Relaxed structures from a DFT study of an ordered monolayer of the silanetriol C18H40O3Si (O-H* + R-Si(OH)3 → O-Si(OH)2R* + H2O, R = octadecyl) on 4H-SiC(0001), with one OH on each top Si atom

They can include metastable forms, forms that only their symmetry keeps from distorting, and reference structures, such as a clean host or a free molecule. Many lattices were held, and may come from another functional. Learned potentials proposed many of the starting structures, and made any amorphous part.

A slab (64 C, 90 H, 11 O and 30 Si atoms), relaxed in rev-vdW-DF2 with the first 21 atoms held:
195
Lattice="-7.9889 -7.6873 0 2.663 -4.6124 0 0 0 54" pbc="T T F"
H -5.326 -9.224 1
H -2.663 -7.687 1
H -5.326 -6.15 1
H 0 -6.149 1
H -2.663 -4.612 1
H 0 -3.075 1
H 0 0 1
C -5.326 -9.225 2.098
C -2.663 -7.687 2.098
C -5.326 -6.15 2.098
C 0 -6.15 2.098
C -2.663 -4.612 2.098
C 0 -3.075 2.098
C 0 0 2.098
Si -4.438 -10.762 2.729
Si -4.438 -7.687 2.729
Si -1.775 -6.15 2.729
Si -4.438 -4.612 2.729
Si 0.888 -4.612 2.729
Si -1.775 -3.075 2.729
Si 0.888 -1.538 2.729
C -4.437 -10.762 4.623
C -4.438 -7.684 4.626
C -1.778 -6.151 4.626
C -4.439 -4.61 4.627
C 0.887 -4.613 4.621
C -1.778 -3.076 4.624
C 0.889 -1.54 4.623
Si -5.322 -9.224 5.256
Si -2.666 -7.687 5.267
Si -5.325 -6.145 5.262
Si -0.002 -6.148 5.256
Si -2.663 -4.614 5.264
Si -0.003 -3.077 5.256
Si 0.001 -0.003 5.25
C -5.321 -9.223 7.146
C -0.002 -6.146 7.142
C -0.005 -3.078 7.146
C 0.001 -0.005 7.134
C -2.666 -7.686 7.164
C -5.326 -6.144 7.155
C -2.664 -4.614 7.157
Si -3.55 -9.225 7.811
Si -6.213 -7.684 7.776
Si -0.883 -7.68 7.788
Si -3.555 -6.147 7.809
Si -0.89 -4.617 7.8
Si 1.777 -3.079 7.762
Si -0.894 -1.537 7.78
C 1.778 -3.084 9.642
C -3.553 -9.226 9.741
C -6.212 -7.685 9.663
C -0.876 -7.672 9.669
C -3.558 -6.145 9.718
C -0.887 -4.615 9.718
C -0.894 -1.534 9.677
Si -5.324 -12.296 10.274
Si -5.349 -9.229 10.272
Si -2.638 -7.674 10.314
Si 0.007 -6.15 10.342
Si -2.667 -4.597 10.316
Si 0.012 -3.063 10.265
Si -5.334 -6.172 10.353
O -5.345 -12.242 11.938
O -5.534 -9.257 11.948
O -2.392 -7.632 11.939
O 0.252 -2.982 11.906
O -5.379 -6.33 11.994
O 0.039 -6.171 11.985
O -2.715 -4.477 11.987
H -6.233 -9.944 12.164
H -3.457 -3.843 12.201
H -7.175 -7.954 12.341
H -2.949 -8.112 12.648
H -0.379 -2.538 12.572
H -4.449 -9.094 13.157
H 0.626 -4.025 13.285
H -3.296 -5.499 13.415
Si 0.193 -6.123 13.629
Si -5.467 -5.923 13.602
O -3.577 -9.048 13.65
O -0.963 -2.158 13.946
O -3.931 -5.743 14.134
O 0.285 -4.534 14.065
H -2.054 -6.956 14.27
H -0.857 -3.061 14.335
H -4.873 -11.534 14.421
H -6.254 -9.087 14.523
C -1.039 -7.003 14.682
H -3.437 -3.463 14.709
C -6.49 -6.934 14.788
C -6.148 -8.33 15.322
H -5.093 -8.367 15.644
H -3.842 -10.844 15.65
C -1.068 -6.432 16.113
H -1.306 -5.353 16.074
H -0.131 -0.965 16.135
H 1.168 -3.169 16.176
H -4.347 -4.592 16.437
C -7.071 -8.725 16.479
H -3.08 -7.098 16.492
H -0.067 -6.511 16.578
C -2.096 -7.136 16.998
C 1.184 -2.445 17.013
C -1.753 -8.584 17.35
H -6.965 -7.988 17.299
H -5.781 -10.179 17.435
H -0.834 -2.921 17.622
H -3.775 -9.182 17.824
H -3.411 -4.006 17.819
H -5.053 -6.671 17.915
H -2.21 -6.564 17.937
H 0.623 -4.99 17.855
C 0.178 -2.89 18.076
C -2.779 -9.185 18.31
C 0.499 -4.259 18.674
C -5.112 -5.986 18.783
H 0.121 -2.133 18.882
H -2.878 -8.525 19.193
H -4.102 -5.993 19.239
H -1.55 -4.752 19.162
H 1.482 -4.216 19.183
H -4.469 -11.133 19.338
H -0.202 -6.876 19.313
H -5.755 -8.628 19.458
C -0.557 -4.768 19.655
C -6.123 -6.52 19.795
C -0.274 -6.18 20.17
C -5.8 -7.921 20.309
H -0.639 -4.069 20.51
H -3.522 -10.433 20.651
H -2.322 -6.666 20.68
H 0.723 -6.201 20.654
H -4.785 -7.923 20.754
H -3.664 -4.194 20.788
H 0.168 -0.733 20.893
H 1.541 -2.847 21.008
C -1.321 -6.696 21.157
C -6.807 -8.427 21.34
C -1.039 -8.115 21.652
C -6.495 -9.828 21.859
H -1.383 -6.008 22.023
H -2.692 -3.536 22.106
H -3.074 -8.6 22.213
H -6.851 -7.718 22.19
H -5.483 -9.837 22.311
H -4.396 -6.125 22.317
H -0.535 -2.622 22.432
H 0.814 -4.754 22.525
C -2.063 -8.624 22.667
C 0.478 -2.646 22.882
C -4.432 -5.424 23.174
C 0.772 -4.058 23.385
H -2.105 -7.927 23.527
H -3.419 -5.449 23.623
H -3.799 -10.519 23.749
H 0.439 -1.947 23.74
H 1.784 -4.082 23.837
H -5.117 -8.04 23.872
H -1.26 -4.539 23.946
H 0.059 -6.679 24.06
C -5.45 -5.924 24.199
C -0.249 -4.562 24.401
C -5.155 -7.331 24.721
C 0.042 -5.973 24.913
H -2.828 -9.829 25.051
H -4.143 -7.35 25.172
H -7.186 -7.809 25.289
H 1.062 -6.002 25.344
H -0.293 -3.862 25.257
H -5.823 -9.936 25.437
H -1.983 -6.419 25.521
H -3.316 -3.959 25.622
C -6.177 -7.822 25.747
C -0.964 -6.454 25.956
C -5.885 -9.224 26.283
C -3.349 -3.253 26.474
H -6.222 -7.107 26.592
H -4.885 -9.235 26.759
H -0.977 -5.745 26.806
H 0.066 -2.026 26.807
H -2.341 -3.285 26.932
H -2.724 -8.316 27.027
H 1.427 -4.166 26.995
H -4.077 -5.875 27.177
C 1.063 -2.034 27.287
C -1.721 -8.35 27.491
C 1.366 -3.434 27.817
C -4.104 -5.149 28.006
H -6.991 -9.007 28.129
H -5.655 -11.143 28.346
H -1.758 -7.642 28.34
H -3.128 -5.198 28.516
H 0.591 -3.782 28.519
H -4.874 -5.483 28.72

A slab (64 C, 90 H, 11 O and 30 Si atoms), relaxed in rev-vdW-DF2 with the first 21 atoms held:
195
Lattice="-7.9889 -7.6873 0 2.663 -4.6124 0 0 0 54" pbc="T T F"
H -5.326 -9.224 1
H -2.663 -7.687 1
H -5.326 -6.15 1
H 0 -6.149 1
H -2.663 -4.612 1
H 0 -3.075 1
H 0 0 1
C -5.326 -9.225 2.098
C -2.663 -7.687 2.098
C -5.326 -6.15 2.098
C 0 -6.15 2.098
C -2.663 -4.612 2.098
C 0 -3.075 2.098
C 0 0 2.098
Si -4.438 -10.762 2.729
Si -4.438 -7.687 2.729
Si -1.775 -6.15 2.729
Si -4.438 -4.612 2.729
Si 0.888 -4.612 2.729
Si -1.775 -3.075 2.729
Si 0.888 -1.538 2.729
C -4.438 -10.761 4.627
C -7.101 -9.222 4.625
C -4.439 -7.687 4.627
C -1.775 -6.151 4.622
C -4.44 -4.613 4.624
C 0.888 -4.612 4.625
C -1.774 -3.078 4.624
Si -5.326 -12.297 5.261
Si -5.327 -9.225 5.263
Si -2.663 -7.686 5.258
Si -5.325 -6.15 5.263
Si 0.002 -6.152 5.255
Si -2.666 -4.616 5.255
Si 0.002 -3.072 5.257
C -2.661 -7.685 7.149
C 0.002 -6.154 7.143
C -2.667 -4.619 7.144
C 0.002 -3.07 7.147
C -5.326 -12.294 7.154
C -5.328 -9.225 7.157
C -5.325 -6.15 7.157
Si -3.549 -9.219 7.787
Si -6.217 -7.687 7.798
Si -0.886 -7.694 7.784
Si -3.549 -6.155 7.802
Si -0.889 -4.612 7.764
Si 1.773 -3.075 7.805
Si -0.885 -1.53 7.788
C -0.889 -4.614 9.641
C -3.546 -9.215 9.674
C -6.218 -7.687 9.697
C -0.877 -7.699 9.684
C -3.548 -6.163 9.725
C 1.769 -3.075 9.722
C -0.881 -1.526 9.689
Si -5.317 -9.218 10.304
Si -2.641 -7.703 10.338
Si -5.337 -6.144 10.296
Si 0.006 -6.144 10.261
Si -2.645 -4.623 10.293
Si -0.018 -3.079 10.285
Si -7.984 -7.684 10.36
O -5.134 -9.216 11.948
O -0.022 -6.09 11.928
O -7.916 -7.67 11.995
O -2.533 -7.746 11.973
O -5.386 -6.056 11.962
O -2.377 -4.626 11.951
O -0.13 -3.104 11.952
H -0.852 -5.636 12.219
H -1.001 -3.474 12.247
H -3.474 -10.098 12.268
H -5.732 -9.719 12.576
H -2.943 -5.098 12.64
H -4.385 -6.163 13.278
H 0.95 -6.016 13.361
H 0.796 -2.903 13.482
Si -2.674 -7.569 13.618
Si 2.458 -4.437 13.626
O -3.526 -6.15 13.796
H -2.944 -3.188 13.781
O -6.277 -10.638 13.855
H -4.41 -8.971 14.081
H -5.898 -8.015 14.104
O 1.53 -5.698 14.098
O -3.453 -8.878 14.24
C -1.046 -7.46 14.496
C -6.663 -7.446 14.653
H -6.289 -6.41 14.696
H -0.817 -6.395 14.683
H -1.564 -4.315 15.272
H -4.018 -4.634 15.713
C -3.542 -3.645 15.806
H -7.078 -9.069 16.037
C -6.797 -8.001 16.082
C -2.06 -3.84 16.144
H -4.653 -8.146 16.161
H -1.566 -2.858 16.263
H -1.392 -7.737 16.635
H -7.614 -7.485 16.623
C -5.473 -7.849 16.837
H 0.139 -5.426 16.8
H -5.296 -6.778 17.064
H -2.334 -5.679 17.248
C -1.822 -4.704 17.381
H -3.275 -9.15 17.72
C -0.339 -4.945 17.675
H 0.173 -3.969 17.796
H -5.708 -9.712 17.907
C -5.339 -8.685 18.108
H -2.299 -4.231 18.261
H -0.81 -1.931 18.379
C -3.882 -8.765 18.563
H -3.499 -7.745 18.765
H -0.622 -6.77 18.803
H -5.977 -8.282 18.917
C -0.106 -5.797 18.925
H -4.297 -5.608 19.25
C -1.294 -1.433 19.241
H 1.89 -5.073 19.356
H -4.085 -10.65 19.598
C -3.648 -9.649 19.783
H -0.589 -5.309 19.794
H 0.875 -3.031 19.97
C -4.83 -5.19 20.126
H -1.723 -8.802 20.3
H -1.608 -3.242 20.387
C -1.082 -2.273 20.503
H -4.192 -9.237 20.655
H -2.578 -6.696 20.8
C 0.388 -2.532 20.831
H -7.076 -9.251 20.95
H -5.041 -7.07 21.17
C -4.579 -6.076 21.342
H -1.567 -1.77 21.362
H -5.433 -11.805 21.546
C -3.099 -6.259 21.673
H -2.633 -5.267 21.838
H 0.076 -4.345 21.972
C 0.598 -3.374 22.09
H -5.103 -5.652 22.221
H -0.871 -7.791 22.38
C 2.072 -3.625 22.41
H -5.399 -10.34 22.528
H -3.345 -8.126 22.734
C -2.869 -7.139 22.9
H 0.113 -2.875 22.952
H -6.391 -8.264 23.113
C -1.395 -7.342 23.245
H -0.915 -6.356 23.41
H 1.784 -5.444 23.548
C 2.296 -4.467 23.665
H -3.392 -6.697 23.77
C -6.878 -7.778 23.98
H -1.851 -4.265 23.976
H -6.37 -6.801 24.1
H -4.329 -4.591 24.313
C -1.186 -8.219 24.479
H 1.811 -3.975 24.53
H -4.665 -9.302 24.692
C -2.379 -3.812 24.838
H -1.9 -2.825 24.998
H 0.845 -1.919 25.107
C -6.648 -8.623 25.233
H -1.716 -7.769 25.341
C -5.171 -8.838 25.561
H -0.156 -5.295 25.55
H -4.681 -7.854 25.703
H -2.623 -5.675 25.915
H -7.148 -8.142 26.095
C -2.16 -4.682 26.076
H -5.607 -5.727 26.269
C -0.681 -4.856 26.42
H -0.225 -3.858 26.575
H -5.408 -10.691 26.653
C -4.938 -9.699 26.802
H -2.692 -4.237 26.94
C -3.457 -9.884 27.137
H -1.081 -1.683 27.083
H -2.99 -8.89 27.274
H -0.861 -6.724 27.501
H -5.455 -9.245 27.669
C -0.418 -5.72 27.652
C 1.073 -5.862 27.963
H 1.509 -4.854 28.1
H -6.346 -7.122 28.27
C -5.884 -6.126 28.381
H -0.938 -5.287 28.529
H -4.809 -6.275 28.575
H -1.73 -3.115 29.084
C -1.302 -2.105 29.195
H -3.663 -10.267 29.275
H -0.22 -2.218 29.367
H 0.92 -6.269 30.101

A slab (64 C, 90 H, 11 O and 30 Si atoms), relaxed in rev-vdW-DF2 with the first 21 atoms held:
195
Lattice="-7.9889 -7.6873 0 2.663 -4.6124 0 0 0 54" pbc="T T F"
H -5.326 -9.224 1
H -2.663 -7.687 1
H -5.326 -6.15 1
H 0 -6.149 1
H -2.663 -4.612 1
H 0 -3.075 1
H 0 0 1
C -5.326 -9.225 2.098
C -2.663 -7.687 2.098
C -5.326 -6.15 2.098
C 0 -6.15 2.098
C -2.663 -4.612 2.098
C 0 -3.075 2.098
C 0 0 2.098
Si -4.438 -10.762 2.729
Si -4.438 -7.687 2.729
Si -1.775 -6.15 2.729
Si -4.438 -4.612 2.729
Si 0.888 -4.612 2.729
Si -1.775 -3.075 2.729
Si 0.888 -1.538 2.729
C -4.436 -10.763 4.623
C -4.437 -7.684 4.626
C -1.777 -6.15 4.627
C -4.438 -4.609 4.628
C 0.887 -4.613 4.621
C -1.778 -3.075 4.625
C 0.89 -1.541 4.623
Si 0.001 -0.003 5.249
Si -5.321 -9.224 5.255
Si -2.664 -7.686 5.268
Si -5.324 -6.145 5.262
Si -0.002 -6.148 5.257
Si -2.663 -4.613 5.265
Si -0.003 -3.077 5.257
C -5.318 -9.224 7.144
C -0.002 -6.145 7.143
C -0.005 -3.078 7.147
C 0.001 -0.006 7.133
C -2.664 -7.685 7.166
C -5.324 -6.144 7.155
C -2.664 -4.612 7.159
Si -6.21 -10.766 7.759
Si -3.548 -9.225 7.81
Si -6.213 -7.686 7.772
Si -0.881 -7.679 7.794
Si -3.553 -6.147 7.81
Si -0.889 -4.616 7.801
Si -0.895 -1.536 7.782
C -6.207 -10.771 9.637
C -3.549 -9.227 9.74
C -6.211 -7.688 9.656
C -0.874 -7.669 9.679
C -3.554 -6.145 9.72
C -0.886 -4.613 9.718
C -0.896 -1.533 9.681
Si -5.345 -9.229 10.268
Si -7.985 -7.684 10.271
Si -2.638 -7.676 10.318
Si -5.332 -6.177 10.345
Si -2.664 -4.595 10.321
Si 0.017 -3.062 10.26
Si 0.006 -6.143 10.356
O -5.336 -12.246 11.938
O -5.528 -9.261 11.944
O -2.405 -7.642 11.946
O 0.275 -2.983 11.892
O -5.375 -6.358 11.982
O 0.018 -6.143 12.005
O -2.701 -4.477 11.993
H -6.256 -9.926 12.147
H -3.445 -3.852 12.22
H -7.16 -7.956 12.332
H -2.954 -8.149 12.638
H -0.377 -2.609 12.584
H -4.434 -9.144 13.155
H 0.87 -4.002 13.32
H -3.274 -5.574 13.407
O -3.562 -9.106 13.649
Si 0.23 -6.067 13.643
Si -5.453 -5.98 13.595
O -0.977 -2.22 13.91
O -3.918 -5.804 14.121
O 0.461 -4.491 14.073
H -1.889 -7.22 14.23
H -0.861 -3.095 14.347
H -4.842 -11.631 14.434
H -6.17 -9.158 14.479
C -6.455 -7.018 14.781
C -1.065 -6.749 14.779
C -6.075 -8.414 15.291
H -1.522 -5.88 15.289
H -2.767 -4.005 15.329
H -5.015 -8.429 15.599
H -6.466 -6.327 15.653
C -3.211 -3.128 15.833
H -2.582 -8.399 16.127
H 1.344 -3.288 16.064
H -0.032 -1.14 16.131
H -2.41 -2.671 16.444
C -6.964 -8.872 16.453
C -1.677 -8.231 16.743
H -3.772 -5.691 16.721
C 1.355 -2.602 16.931
H -5.598 -10.312 17.326
H -6.867 -8.158 17.293
H -1.944 -7.436 17.467
H 0.664 -5.232 17.527
C -3.991 -4.91 17.474
H -0.639 -3.088 17.606
H -3.391 -10.049 17.855
C 0.396 -3.138 17.995
H -3.056 -4.772 18.053
H -4.687 -7.508 18.159
C -5.093 -5.401 18.407
C 0.697 -4.577 18.42
H 1.736 -4.641 18.8
H 0.414 -2.478 18.884
C -4.794 -6.78 18.987
H -1.298 -5.077 19.085
H -2.617 -2.605 19.053
H -2.583 -9.285 19.227
H -6.839 -7.288 19.482
H -3.807 -6.757 19.491
C -0.265 -5.116 19.481
H -5.451 -9.384 19.66
C 0.041 -6.546 19.933
C -5.845 -7.281 19.973
H -1.596 -1.976 20.348
H -0.257 -4.444 20.361
C -5.532 -8.675 20.507
H -1.968 -7.067 20.539
H -3.24 -4.568 20.594
H -5.933 -6.568 20.816
H -4.531 -8.666 20.983
C -0.948 -7.08 20.971
H 0.426 -1.507 21.041
H 1.821 -3.607 21.157
C -6.558 -9.195 21.509
C -3.291 -3.881 21.46
H -0.982 -6.391 21.837
H -2.279 -3.893 21.911
C -6.237 -10.599 22.016
H -2.648 -9.034 22.014
H -3.904 -6.519 22.118
H -6.627 -8.497 22.366
H -5.231 -10.598 22.481
C -4.302 -4.419 22.473
H -0.274 -3.437 22.559
H 1.112 -5.544 22.659
C -3.977 -5.825 22.978
C 0.733 -3.443 23.021
H -1.704 -8.337 23.334
H -2.973 -5.824 23.446
H -6.001 -6.372 23.507
C 1.053 -4.85 23.52
H -4.592 -8.465 23.648
H 0.67 -2.751 23.883
C -4.999 -6.362 23.98
H 2.063 -4.854 23.976
H -0.968 -5.374 24.076
H -2.274 -2.873 24.193
C -4.676 -7.764 24.5
C 0.041 -5.376 24.534
H -5.079 -5.662 24.834
H -6.703 -8.315 25.008
H -3.676 -7.755 24.978
C 0.361 -6.779 25.045
H -5.291 -10.397 25.205
H -0.019 -4.678 25.39
C -5.709 -8.291 25.496
H -1.281 -2.175 25.474
H -1.652 -7.253 25.666
H -2.961 -4.776 25.741
C -5.384 -9.68 26.044
C -0.631 -7.279 26.093
H -5.805 -7.578 26.337
H -4.39 -9.659 26.532
C -2.998 -4.078 26.599
H 0.579 -2.546 26.554
H 2.008 -4.636 26.78
H -0.645 -6.575 26.948
C -6.418 -10.201 27.044
H -1.986 -4.103 27.052
H -2.366 -9.156 27.157
H -3.713 -6.713 27.264
C -4.023 -4.582 27.616
C 1.915 -3.898 27.593
H -6.516 -9.48 27.877
H -5.112 -11.569 28.133
C -3.739 -6.001 28.106
H 1.143 -4.263 28.291
H -1.395 -8.5 28.476
H -2.761 -6.058 28.611
H -4.506 -6.349 28.816
